Relaxed structures from a DFT study of W on Se's site in free-standing monolayer WSe2 (2H) under 2% biaxial compression

They can include metastable forms and reference structures, such as a clean host or a free molecule. Learned potentials proposed many of the starting structures, and made any amorphous part.

A slab (Se71W37, charge +2), relaxed in HSE06:
108
Lattice="19.3288 0 0 -9.6644 16.7392 0 0 0 19" pbc="T T F"
Se 0 1.872 7.668
Se 3.302 1.8 7.77
Se 16.028 1.8 7.771
Se -1.611 4.728 7.799
Se 1.611 4.728 7.798
Se 6.464 1.856 7.899
Se 9.665 1.857 7.917
Se 12.865 1.856 7.899
Se 4.845 4.663 7.889
Se 8.061 4.658 7.922
Se 11.268 4.658 7.922
Se 14.484 4.663 7.89
Se -3.235 7.448 7.934
Se 3.236 7.448 7.933
Se 0 7.475 7.92
Se 6.45 7.455 7.94
Se 9.665 7.455 7.946
Se 12.88 7.455 7.94
Se -1.616 10.229 7.948
Se 1.616 10.229 7.948
Se -6.458 13.022 7.945
Se -3.221 13.002 7.941
Se 0 13.005 7.941
Se 3.221 13.003 7.941
Se 6.459 13.023 7.945
Se 9.664 13.024 7.947
Se -8.084 15.822 7.906
Se -4.807 15.774 7.895
Se -1.601 15.793 7.919
Se 1.602 15.794 7.919
Se 4.808 15.774 7.896
Se 8.084 15.822 7.907
Se -4.843 10.234 7.955
Se 4.843 10.234 7.954
Se 8.059 10.24 7.959
Se 11.27 10.24 7.959
W 1.635 2.79 9.359
W 17.695 2.79 9.361
W 4.811 2.789 9.549
W 14.518 2.789 9.55
W -6.442 16.734 9.539
W 6.442 16.734 9.54
W 9.665 -0.002 9.606
W 0 0.188 9.571
W 8.053 2.791 9.602
W 11.276 2.791 9.602
W 3.21 5.542 9.571
W 16.119 5.542 9.572
W 0 5.571 9.555
W 6.44 5.577 9.606
W 9.665 5.584 9.619
W 12.889 5.577 9.607
W -1.611 8.355 9.623
W 1.611 8.355 9.623
W 4.836 8.365 9.633
W 8.055 8.374 9.639
W 11.274 8.374 9.639
W 14.493 8.365 9.634
W 0 11.149 9.634
W -6.45 11.171 9.644
W -3.225 11.153 9.638
W 3.225 11.153 9.638
W 6.45 11.171 9.644
W 9.665 11.175 9.647
W -4.835 13.949 9.617
W -1.612 13.944 9.621
W 1.612 13.944 9.621
W 4.836 13.949 9.617
W -8.07 13.982 9.621
W 8.07 13.982 9.622
W -3.222 16.736 9.589
W 3.222 16.736 9.589
Se 3.141 1.849 11.193
Se 16.187 1.849 11.194
W 0.002 2.419 11.185
Se 6.412 1.863 11.263
Se 9.664 1.86 11.29
Se 12.917 1.863 11.264
Se -1.557 4.57 11.277
Se 1.558 4.571 11.276
Se 4.821 4.621 11.264
Se 8.049 4.643 11.296
Se 11.28 4.643 11.297
Se 14.508 4.621 11.265
Se -3.215 7.392 11.294
Se 0 7.409 11.292
Se 3.216 7.392 11.294
Se 6.441 7.424 11.315
Se 9.664 7.434 11.321
Se 12.888 7.424 11.315
Se -4.836 10.227 11.326
Se -1.612 10.214 11.319
Se 1.613 10.214 11.319
Se 4.836 10.226 11.325
Se 8.055 10.236 11.332
Se 11.274 10.236 11.332
Se -3.226 13.025 11.313
Se 0 13.02 11.312
Se 3.226 13.025 11.313
Se -6.455 13.053 11.314
Se 6.455 13.053 11.314
Se 9.665 13.057 11.323
Se -4.846 15.829 11.269
Se -1.617 15.818 11.293
Se 1.617 15.818 11.293
Se 4.846 15.83 11.269
Se -8.076 15.915 11.26
Se 8.077 15.916 11.261

A slab (Se71W37, charge +2), relaxed in HSE06:
108
Lattice="19.3288 0 0 -9.6644 16.7392 0 0 0 19" pbc="T T F"
Se 0.006 1.856 7.67
Se 3.283 1.824 7.797
Se 1.594 4.752 7.769
Se -7.992 15.773 7.797
Se 7.956 15.773 7.769
Se 6.451 1.871 7.932
Se 12.891 1.875 7.944
Se 16.129 1.883 7.906
Se -1.62 4.619 7.906
Se 4.845 4.657 7.888
Se 8.065 4.651 7.939
Se 14.495 4.65 7.946
Se -3.232 7.427 7.944
Se 6.449 7.445 7.921
Se 9.672 7.435 7.945
Se -0.023 7.481 7.895
Se 3.223 7.463 7.898
Se -1.63 10.241 7.939
Se 1.596 10.248 7.918
Se 4.825 10.234 7.916
Se 8.052 10.222 7.921
Se 11.28 10.219 7.939
Se -6.448 13.006 7.932
Se -3.23 13.018 7.947
Se -0.018 13.029 7.94
Se 3.198 13.022 7.918
Se 6.424 13.006 7.898
Se 9.664 13.004 7.888
Se -4.807 15.795 7.918
Se -1.614 15.817 7.947
Se 1.591 15.82 7.939
Se 4.784 15.809 7.895
Se 9.669 1.87 7.953
Se 11.282 4.652 7.958
Se 12.887 7.433 7.958
Se -4.839 10.221 7.953
W 1.619 2.815 9.36
W 9.647 16.719 9.36
W 16.097 0.005 9.539
W -0.009 5.586 9.539
W 3.205 5.565 9.549
W 8.058 13.971 9.549
W 3.208 0.007 9.554
W 6.424 0.011 9.622
W 9.655 0.01 9.636
W 12.882 0.006 9.616
W -1.454 2.699 9.571
W 4.788 2.803 9.57
W 8.046 2.798 9.632
W 11.283 2.793 9.642
W 14.528 2.791 9.621
W -3.207 5.552 9.621
W 6.434 5.582 9.605
W 9.663 5.581 9.638
W 12.894 5.575 9.646
W -1.618 8.37 9.616
W 1.602 8.374 9.588
W 4.828 8.371 9.601
W 8.052 8.37 9.618
W 11.273 8.37 9.638
W 14.498 8.361 9.642
W -3.235 11.163 9.636
W -0.01 11.164 9.62
W 3.215 11.163 9.606
W 6.439 11.162 9.6
W 9.658 11.166 9.605
W 12.875 11.162 9.632
W -4.851 13.96 9.622
W -1.625 13.958 9.633
W 1.602 13.956 9.62
W 4.824 13.955 9.588
W 11.242 13.981 9.57
W 0.484 1.581 11.184
Se 1.555 4.589 11.193
Se 8.078 15.887 11.193
Se 16.206 1.83 11.26
Se 3.122 1.856 11.276
Se 6.394 1.882 11.292
Se 9.659 1.868 11.324
Se 12.916 1.857 11.313
Se -1.535 4.579 11.26
Se 14.524 4.634 11.322
Se 4.797 4.658 11.264
Se 8.035 4.659 11.314
Se 11.276 4.65 11.33
Se -3.204 7.415 11.313
Se 0.005 7.421 11.268
Se 3.204 7.414 11.262
Se 6.429 7.442 11.295
Se 9.655 7.445 11.32
Se 12.886 7.438 11.33
Se -4.842 10.231 11.324
Se -1.614 10.226 11.312
Se 1.609 10.223 11.292
Se 4.828 10.232 11.289
Se 8.045 10.24 11.295
Se 11.258 10.241 11.314
Se -3.241 13.029 11.318
Se -0.005 13.022 11.311
Se 3.226 13.024 11.292
Se 6.456 13.048 11.262
Se 9.64 13.046 11.264
Se -6.487 13.051 11.292
Se -4.864 15.827 11.291
Se -1.629 15.822 11.318
Se 1.612 15.813 11.312
Se 4.851 15.814 11.268
Se -8.1 15.897 11.276

A slab (Se71W37, charge +2, net moment 2 μB), relaxed in HSE06:
108
Lattice="19.3288 0 0 -9.6644 16.7392 0 0 0 19" pbc="T T F"
Se 0.011 1.854 7.675
Se 3.283 1.834 7.797
Se 1.609 4.72 7.795
Se -8.001 15.77 7.799
Se 7.993 15.776 7.796
Se 6.454 1.873 7.921
Se 9.671 1.867 7.944
Se 12.886 1.868 7.926
Se 16.122 1.88 7.877
Se -1.621 4.627 7.877
Se 4.846 4.657 7.9
Se 8.06 4.653 7.942
Se 11.275 4.654 7.947
Se 14.49 4.653 7.929
Se -3.228 7.435 7.925
Se 3.229 7.447 7.923
Se 6.448 7.444 7.94
Se 12.882 7.438 7.947
Se -0.01 7.465 7.904
Se -4.835 10.22 7.944
Se -1.617 10.233 7.933
Se 1.612 10.239 7.927
Se 4.835 10.228 7.939
Se 8.053 10.223 7.94
Se 11.275 10.222 7.942
Se -6.449 13.003 7.922
Se -3.217 13.009 7.931
Se 0 13.019 7.936
Se 3.214 13.014 7.927
Se 6.44 13.009 7.923
Se 9.665 13.004 7.901
Se -4.792 15.786 7.887
Se -1.601 15.81 7.93
Se 1.605 15.813 7.933
Se 4.806 15.805 7.904
Se 9.667 7.438 7.951
W 0.01 0.023 9.383
W 1.597 2.772 9.38
W 16.124 0.016 9.541
W -1.48 2.714 9.524
W -0.007 5.558 9.54
W -6.434 16.734 9.524
W 6.435 0.005 9.601
W 9.664 0.003 9.625
W 12.889 0.008 9.609
W 4.795 2.796 9.569
W 8.051 2.793 9.626
W 11.288 2.793 9.63
W 14.522 2.785 9.599
W 3.206 5.544 9.571
W -3.205 5.56 9.599
W 6.436 5.577 9.619
W 9.664 5.578 9.637
W 12.891 5.577 9.631
W -1.617 8.362 9.609
W 1.607 8.369 9.602
W 4.83 8.364 9.624
W 8.055 8.368 9.634
W 11.276 8.371 9.637
W 14.5 8.357 9.63
W -3.224 11.158 9.625
W -0.002 11.155 9.62
W 3.222 11.159 9.621
W 6.447 11.163 9.624
W 9.663 11.167 9.619
W 12.882 11.161 9.626
W -4.84 13.954 9.601
W -1.613 13.951 9.619
W 1.614 13.953 9.62
W 4.831 13.953 9.602
W 8.076 13.98 9.572
W 11.251 13.979 9.57
Se 16.213 1.855 11.239
Se -1.555 4.56 11.238
Se 1.541 4.552 11.211
Se 8.104 15.917 11.211
W 0.474 1.591 11.319
Se 3.12 1.824 11.26
Se 6.402 1.868 11.282
Se 9.666 1.862 11.313
Se 12.919 1.86 11.303
Se 4.803 4.637 11.279
Se 8.042 4.648 11.316
Se 11.282 4.648 11.322
Se 14.523 4.634 11.297
Se -3.205 7.411 11.303
Se -0.001 7.402 11.266
Se 3.201 7.4 11.28
Se 6.435 7.434 11.314
Se 9.664 7.44 11.325
Se 12.891 7.434 11.322
Se -4.833 10.227 11.313
Se -1.611 10.219 11.306
Se 1.61 10.219 11.304
Se 4.832 10.229 11.309
Se 8.054 10.239 11.314
Se 11.271 10.24 11.317
Se -3.233 13.026 11.302
Se 0 13.019 11.306
Se 3.23 13.025 11.304
Se -6.471 13.051 11.283
Se 6.467 13.056 11.281
Se 9.66 13.051 11.279
Se -4.85 15.82 11.268
Se -1.623 15.816 11.302
Se 1.62 15.815 11.306
Se 4.865 15.829 11.266
Se -8.074 15.917 11.262

A slab (Se71W37, charge +1, net moment 1 μB), relaxed in HSE06:
108
Lattice="19.3288 0 0 -9.6644 16.7392 0 0 0 19" pbc="T T F"
Se 0 1.87 7.677
Se 3.277 1.816 7.798
Se 16.052 1.816 7.801
Se -1.621 4.719 7.788
Se 1.62 4.721 7.786
Se 6.452 1.86 7.92
Se 9.664 1.861 7.939
Se 12.876 1.86 7.92
Se 4.842 4.654 7.901
Se 8.058 4.651 7.94
Se 11.271 4.651 7.94
Se 14.487 4.654 7.902
Se -3.238 7.444 7.921
Se 3.239 7.445 7.92
Se 6.449 7.444 7.942
Se 12.88 7.444 7.942
Se 0 7.489 7.884
Se -4.842 10.232 7.944
Se -1.618 10.241 7.93
Se 1.618 10.241 7.93
Se 4.842 10.233 7.944
Se -6.454 13.02 7.933
Se -3.222 13.013 7.934
Se 0 13.02 7.936
Se 3.222 13.014 7.935
Se 6.455 13.021 7.934
Se 9.664 13.013 7.93
Se -8.077 15.813 7.884
Se -4.815 15.787 7.902
Se -1.605 15.806 7.93
Se 1.605 15.806 7.93
Se 4.816 15.788 7.903
Se 8.079 15.814 7.886
Se 9.664 7.442 7.951
Se 8.057 10.23 7.951
Se 11.272 10.229 7.95
W -1.58 2.8 9.38
W 1.582 2.801 9.376
W 0.002 0.15 9.541
W -0.001 5.586 9.512
W -6.459 16.731 9.543
W 6.46 16.732 9.545
W 6.435 -0.001 9.601
W 9.664 0 9.621
W 12.894 -0.001 9.602
W 4.797 2.788 9.568
W 8.047 2.789 9.621
W 11.282 2.789 9.621
W 14.53 2.788 9.569
W -3.202 5.546 9.568
W 3.203 5.547 9.566
W 6.435 5.575 9.617
W 9.664 5.579 9.632
W 12.894 5.575 9.617
W -1.611 8.364 9.598
W 1.612 8.364 9.597
W 4.833 8.365 9.624
W 8.053 8.369 9.637
W 11.276 8.369 9.637
W 14.496 8.365 9.625
W -6.449 11.168 9.631
W -3.225 11.158 9.624
W 0 11.156 9.618
W 3.226 11.158 9.625
W 6.449 11.168 9.632
W 9.664 11.166 9.634
W -1.613 13.949 9.62
W 1.614 13.949 9.621
W -4.838 13.951 9.611
W 4.839 13.952 9.612
W 8.073 13.974 9.605
W 11.257 13.973 9.604
Se 3.097 1.848 11.2
Se 16.228 1.849 11.201
Se 1.527 4.577 11.248
Se -8.099 15.899 11.248
Se 8.101 15.901 11.249
Se 6.398 1.862 11.28
Se 9.664 1.859 11.306
Se 12.929 1.862 11.281
W 0.006 2.357 11.303
Se -1.525 4.576 11.251
Se 4.802 4.627 11.272
Se 8.043 4.644 11.31
Se 11.285 4.644 11.31
Se 14.526 4.627 11.273
Se -3.206 7.4 11.279
Se 0 7.414 11.257
Se 3.206 7.4 11.278
Se 6.434 7.429 11.313
Se 9.664 7.437 11.323
Se 12.894 7.429 11.314
Se -4.833 10.228 11.313
Se -1.611 10.216 11.3
Se 1.611 10.216 11.3
Se 4.834 10.228 11.313
Se 8.054 10.236 11.321
Se 11.275 10.236 11.321
Se -6.461 13.049 11.301
Se -3.23 13.024 11.305
Se 0 13.018 11.305
Se 3.23 13.024 11.306
Se 9.665 13.047 11.305
Se 6.461 13.05 11.301
Se -4.862 15.826 11.27
Se -1.622 15.815 11.301
Se 1.621 15.815 11.301
Se 4.862 15.827 11.271

A slab (Se71W37, net moment 2 μB), relaxed in HSE06:
108
Lattice="19.3288 0 0 -9.6644 16.7392 0 0 0 19" pbc="T T F"
Se -0.004 1.862 7.674
Se 3.272 1.841 7.778
Se 16.087 1.863 7.813
Se -1.625 4.667 7.81
Se 1.603 4.684 7.797
Se -8.017 15.774 7.782
Se -4.789 15.784 7.835
Se 8.025 15.801 7.803
Se 6.46 1.866 7.87
Se 9.667 1.863 7.892
Se 12.878 1.863 7.877
Se 4.829 4.658 7.88
Se 8.048 4.657 7.902
Se 11.263 4.655 7.896
Se 14.479 4.659 7.863
Se -3.229 7.447 7.874
Se 3.226 7.432 7.906
Se 6.438 7.444 7.916
Se 9.654 7.445 7.912
Se 12.875 7.446 7.895
Se 0.001 7.462 7.864
Se -4.834 10.226 7.89
Se -1.606 10.232 7.887
Se 1.622 10.229 7.902
Se 4.838 10.227 7.921
Se 8.047 10.231 7.916
Se 11.266 10.23 7.901
Se -6.439 13.002 7.868
Se -3.205 13.005 7.876
Se 0.013 13.013 7.893
Se 3.229 13.011 7.903
Se 6.452 13.02 7.907
Se 9.655 13.017 7.88
Se -1.59 15.803 7.877
Se 1.613 15.805 7.889
Se 4.817 15.798 7.868
W 0.026 0.056 9.409
W 1.577 2.744 9.4
W 16.107 0.02 9.512
W -1.555 2.761 9.453
W 4.82 2.781 9.533
W 14.508 2.797 9.538
W -0.019 5.573 9.508
W 16.106 5.568 9.536
W -4.825 13.944 9.545
W -8.052 13.962 9.533
W -6.428 16.728 9.476
W -3.214 16.736 9.546
W 9.669 0 9.573
W 12.891 0.004 9.565
W 8.051 2.788 9.576
W 11.279 2.791 9.576
W 3.191 5.541 9.559
W 6.431 5.574 9.587
W 9.659 5.581 9.591
W 12.883 5.581 9.572
W -4.832 8.366 9.574
W -1.612 8.364 9.562
W 1.605 8.36 9.577
W 4.825 8.361 9.603
W 8.049 8.372 9.603
W 11.271 8.373 9.59
W -6.443 11.162 9.574
W -3.219 11.156 9.571
W 0.003 11.154 9.58
W 3.224 11.159 9.597
W 6.447 11.17 9.604
W 9.663 11.171 9.587
W -1.605 13.946 9.568
W 1.617 13.95 9.582
W 4.839 13.959 9.579
W 8.073 13.994 9.56
Se 3.142 1.825 11.17
Se 6.417 1.851 11.237
Se 12.915 1.867 11.245
Se 16.188 1.874 11.189
Se 1.509 4.534 11.201
Se -1.584 4.577 11.187
Se 4.801 4.619 11.246
Se 14.512 4.642 11.236
Se -3.214 7.413 11.243
Se -0.012 7.405 11.235
Se -6.448 13.045 11.236
Se -3.225 13.022 11.248
Se 9.677 13.059 11.246
Se -4.844 15.815 11.207
Se -1.615 15.811 11.249
Se 4.858 15.837 11.238
Se -8.063 15.89 11.171
Se 8.107 15.95 11.204
W 0.157 1.793 11.326
Se 9.666 1.859 11.26
Se 8.044 4.641 11.27
Se 11.281 4.647 11.265
Se 3.195 7.395 11.262
Se 6.434 7.428 11.284
Se 9.665 7.439 11.28
Se 12.891 7.436 11.264
Se -4.83 10.229 11.258
Se -1.613 10.218 11.257
Se 1.606 10.217 11.271
Se 4.831 10.23 11.286
Se 8.059 10.242 11.284
Se 11.279 10.242 11.269
Se 0 13.019 11.261
Se 3.231 13.03 11.272
Se 6.469 13.063 11.264
Se 1.62 15.817 11.259

A slab (Se71W37, charge -1, net moment 3 μB), relaxed in r2SCAN+rVV10:
108
Lattice="19.3992 0 0 -9.6996 16.8002 0 0 0 19" pbc="T T F"
Se 0.001 1.866 7.711
Se 3.263 1.854 7.782
Se 16.139 1.855 7.784
Se -1.621 4.696 7.784
Se 1.62 4.697 7.783
Se 4.855 4.669 7.847
Se 14.544 4.669 7.847
Se 0 7.492 7.832
Se 9.701 13.061 7.847
Se -8.057 15.847 7.782
Se 8.057 15.847 7.781
Se -4.826 15.853 7.831
Se 4.827 15.853 7.831
Se 6.475 1.867 7.855
Se 9.7 1.867 7.871
Se 12.925 1.867 7.854
Se 8.085 4.667 7.872
Se 11.314 4.666 7.872
Se -3.237 7.473 7.854
Se 3.238 7.473 7.855
Se 6.468 7.469 7.872
Se 9.7 7.466 7.878
Se 12.932 7.468 7.872
Se -4.85 10.266 7.871
Se -1.617 10.272 7.863
Se 1.619 10.272 7.863
Se 4.851 10.266 7.871
Se 8.082 10.264 7.872
Se 11.318 10.264 7.872
Se -6.463 13.059 7.855
Se -3.228 13.062 7.863
Se 0.001 13.066 7.867
Se 3.229 13.062 7.863
Se 6.463 13.059 7.855
Se -1.61 15.864 7.863
Se 1.611 15.864 7.863
W 0 0.026 9.433
W -1.59 2.785 9.438
W 1.594 2.784 9.434
W 4.838 2.795 9.521
W 14.562 2.795 9.521
W -3.223 5.591 9.521
W -0.001 5.609 9.492
W 3.223 5.591 9.521
W -1.614 8.399 9.541
W 1.615 8.399 9.541
W -8.084 14.013 9.521
W -4.849 14.002 9.541
W 4.85 14.002 9.541
W 8.086 14.013 9.521
W -6.456 16.795 9.491
W -3.235 16.798 9.541
W 3.235 16.798 9.541
W 6.458 16.794 9.491
W 9.7 -0.002 9.556
W 8.079 2.797 9.557
W 11.32 2.797 9.557
W 6.462 5.597 9.553
W 9.7 5.598 9.564
W 12.937 5.597 9.553
W -4.845 8.397 9.557
W 4.845 8.397 9.558
W 8.082 8.401 9.565
W 11.318 8.4 9.564
W -6.465 11.204 9.558
W -3.232 11.2 9.556
W 0.001 11.199 9.555
W 3.233 11.2 9.557
W 6.466 11.205 9.558
W 9.7 11.205 9.553
W -1.616 14 9.555
W 1.618 14 9.555
Se 3.152 1.857 11.182
Se 6.438 1.866 11.23
Se 9.7 1.865 11.245
Se 12.961 1.866 11.229
Se 16.25 1.857 11.181
Se -1.568 4.598 11.181
Se 1.566 4.598 11.18
Se 4.826 4.653 11.221
Se 8.075 4.662 11.247
Se 11.325 4.662 11.247
Se 14.573 4.652 11.22
Se -3.218 7.442 11.229
Se 0 7.445 11.217
Se 3.218 7.441 11.23
Se 6.459 7.461 11.247
Se 12.941 7.461 11.247
Se -4.848 10.266 11.245
Se -1.615 10.258 11.241
Se 1.616 10.258 11.241
Se 4.849 10.267 11.246
Se 8.084 10.275 11.247
Se 11.316 10.275 11.247
Se -6.479 13.091 11.23
Se -3.239 13.071 11.24
Se 0.001 13.066 11.243
Se 3.241 13.071 11.241
Se 6.481 13.092 11.23
Se 9.7 13.094 11.22
Se -8.115 15.943 11.181
Se -4.867 15.876 11.218
Se -1.623 15.87 11.24
Se 1.624 15.87 11.24
Se 4.868 15.877 11.217
Se 8.117 15.943 11.18
W 0.008 1.858 11.289
Se 9.7 7.466 11.253

A slab (Se71W37, charge -1, net moment 1 μB), relaxed in r2SCAN+rVV10:
108
Lattice="19.3992 0 0 -9.6996 16.8002 0 0 0 19" pbc="T T F"
Se -1.633 4.838 7.672
Se -7.941 15.765 7.67
Se -3.247 7.527 7.841
Se -6.42 13.024 7.841
Se -0.091 1.813 7.857
Se 3.177 1.848 7.888
Se 16.119 1.845 7.86
Se 6.441 1.867 7.916
Se 9.686 1.869 7.931
Se 12.927 1.878 7.927
Se 1.573 4.627 7.888
Se 4.803 4.639 7.936
Se 8.045 4.652 7.93
Se 11.284 4.657 7.907
Se 14.519 4.677 7.862
Se 3.222 7.444 7.916
Se 6.435 7.44 7.93
Se 9.666 7.447 7.905
Se 0.018 7.517 7.865
Se 12.911 7.468 7.869
Se 8.059 10.243 7.907
Se 11.307 10.246 7.869
Se -4.834 10.275 7.854
Se -1.589 10.301 7.871
Se 1.641 10.288 7.91
Se 4.845 10.253 7.931
Se 9.694 13.035 7.861
Se -3.189 13.072 7.871
Se 0.039 13.089 7.912
Se 3.263 13.082 7.942
Se 6.474 13.056 7.927
Se 8.042 15.838 7.861
Se -4.796 15.856 7.865
Se -1.585 15.876 7.91
Se 1.645 15.884 7.942
Se 4.866 15.876 7.936
W -1.736 3.062 9.417
W -9.529 16.564 9.417
W -0.066 5.631 9.518
W -3.238 5.658 9.513
W -4.859 8.421 9.546
W -1.62 8.432 9.545
W -6.452 11.181 9.546
W -8.034 13.966 9.512
W -4.823 13.98 9.545
W -6.472 16.726 9.518
W 9.71 0.005 9.619
W 12.964 0.016 9.631
W 16.174 0.005 9.623
W 1.492 2.728 9.571
W 4.793 2.756 9.599
W 8.056 2.789 9.619
W 11.306 2.807 9.612
W 14.565 2.832 9.575
W 3.167 5.572 9.599
W 6.427 5.577 9.621
W 9.676 5.59 9.604
W 12.916 5.611 9.566
W 1.617 8.414 9.589
W 4.827 8.381 9.619
W 8.063 8.384 9.604
W 11.303 8.392 9.569
W -3.22 11.207 9.557
W 0.014 11.215 9.589
W 3.244 11.205 9.619
W 6.468 11.188 9.612
W 9.701 11.179 9.566
W -1.596 14.004 9.589
W 1.64 14.013 9.622
W 4.88 14.018 9.631
W 8.12 13.997 9.574
W -3.22 16.793 9.589
W -0.564 1.539 10.92
Se 3.101 1.787 11.245
Se 1.482 4.591 11.246
Se 14.56 4.72 11.236
Se -1.647 4.752 11.243
Se -3.242 7.496 11.227
Se -0.023 7.474 11.237
Se 12.934 7.479 11.248
Se -4.843 10.27 11.243
Se 11.328 10.261 11.248
Se -6.444 13.043 11.227
Se 9.752 13.049 11.236
Se -8.022 15.797 11.244
Se -4.854 15.842 11.237
Se 6.419 1.846 11.294
Se 9.69 1.872 11.305
Se 12.961 1.907 11.293
Se 16.227 1.92 11.295
Se 4.779 4.625 11.289
Se 8.057 4.657 11.303
Se 11.316 4.683 11.283
Se 3.192 7.436 11.294
Se 6.446 7.448 11.303
Se 9.696 7.464 11.28
Se -1.618 10.274 11.257
Se 1.613 10.269 11.291
Se 4.851 10.255 11.305
Se 8.097 10.258 11.283
Se -3.227 13.061 11.257
Se 0.008 13.071 11.291
Se 3.257 13.073 11.311
Se 6.516 13.071 11.293
Se -1.616 15.861 11.291
Se 1.634 15.883 11.311
Se 4.878 15.883 11.33
Se 8.16 15.893 11.295

A slab (Se71W37, charge -1, net moment 1 μB), relaxed in HSE06:
108
Lattice="19.3288 0 0 -9.6644 16.7392 0 0 0 19" pbc="T T F"
Se -1.629 4.824 7.678
Se -7.911 15.706 7.677
Se -3.235 7.504 7.836
Se -4.816 10.239 7.849
Se -6.394 12.975 7.836
Se -0.093 1.806 7.869
Se 3.163 1.843 7.89
Se 16.06 1.838 7.867
Se 6.417 1.862 7.915
Se 9.651 1.863 7.928
Se 12.881 1.871 7.926
Se 1.568 4.608 7.889
Se 4.785 4.622 7.935
Se 8.015 4.636 7.926
Se 11.242 4.64 7.903
Se 14.465 4.661 7.86
Se 3.21 7.416 7.915
Se 6.411 7.413 7.926
Se 9.63 7.42 7.901
Se 12.864 7.442 7.864
Se 0.019 7.49 7.862
Se 4.828 10.216 7.929
Se 8.029 10.205 7.903
Se 11.266 10.209 7.864
Se -1.582 10.265 7.866
Se 1.637 10.251 7.906
Se -3.176 13.026 7.866
Se 0.041 13.043 7.908
Se 3.252 13.036 7.939
Se 6.451 13.01 7.926
Se 9.658 12.987 7.86
Se -4.779 15.8 7.862
Se -1.579 15.82 7.906
Se 1.641 15.827 7.939
Se 4.853 15.821 7.94
Se 8.012 15.78 7.868
W -1.727 3.053 9.42
W -9.493 16.506 9.42
W -3.233 5.645 9.507
W -0.063 5.615 9.515
W -4.842 8.392 9.536
W -1.614 8.404 9.537
W -6.428 11.14 9.536
W -3.207 11.167 9.548
W -8.002 13.907 9.507
W -4.804 13.929 9.537
W -6.444 16.666 9.515
W 9.676 0.006 9.612
W 12.916 0.017 9.627
W 16.117 0.006 9.627
W 1.489 2.72 9.57
W 4.776 2.748 9.596
W 8.027 2.78 9.612
W 11.265 2.798 9.606
W 14.51 2.826 9.571
W 3.157 5.552 9.596
W 6.404 5.557 9.614
W 9.64 5.571 9.596
W 12.868 5.592 9.558
W 1.612 8.385 9.582
W 4.81 8.351 9.612
W 8.034 8.353 9.596
W 11.262 8.362 9.56
W 6.445 11.147 9.606
W 9.667 11.137 9.558
W 0.015 11.176 9.581
W 3.233 11.166 9.612
W 8.092 13.943 9.571
W -1.589 13.954 9.581
W 1.635 13.963 9.616
W 4.862 13.967 9.627
W -3.207 16.732 9.582
W -0.578 1.525 10.923
Se 3.093 1.779 11.239
Se 1.477 4.578 11.239
Se -1.645 4.747 11.233
Se 14.506 4.708 11.226
Se -3.232 7.475 11.216
Se -0.023 7.451 11.227
Se 12.886 7.454 11.235
Se -4.825 10.233 11.23
Se -1.612 10.238 11.245
Se 11.288 10.222 11.235
Se -6.417 12.992 11.216
Se -3.214 13.013 11.245
Se 9.72 12.998 11.226
Se -7.986 15.73 11.233
Se -4.834 15.783 11.227
Se 6.397 1.839 11.284
Se 9.654 1.866 11.295
Se 12.912 1.902 11.284
Se 16.16 1.918 11.294
Se 4.764 4.61 11.281
Se 8.028 4.641 11.292
Se 11.274 4.667 11.272
Se 3.181 7.411 11.284
Se 6.423 7.422 11.292
Se 9.662 7.438 11.268
Se 1.607 10.233 11.28
Se 4.833 10.218 11.295
Se 8.069 10.22 11.272
Se 0.008 13.024 11.279
Se 3.244 13.025 11.302
Se 6.493 13.021 11.284
Se -1.609 15.804 11.28
Se 1.627 15.825 11.302
Se 4.858 15.824 11.323
Se 8.13 15.826 11.294
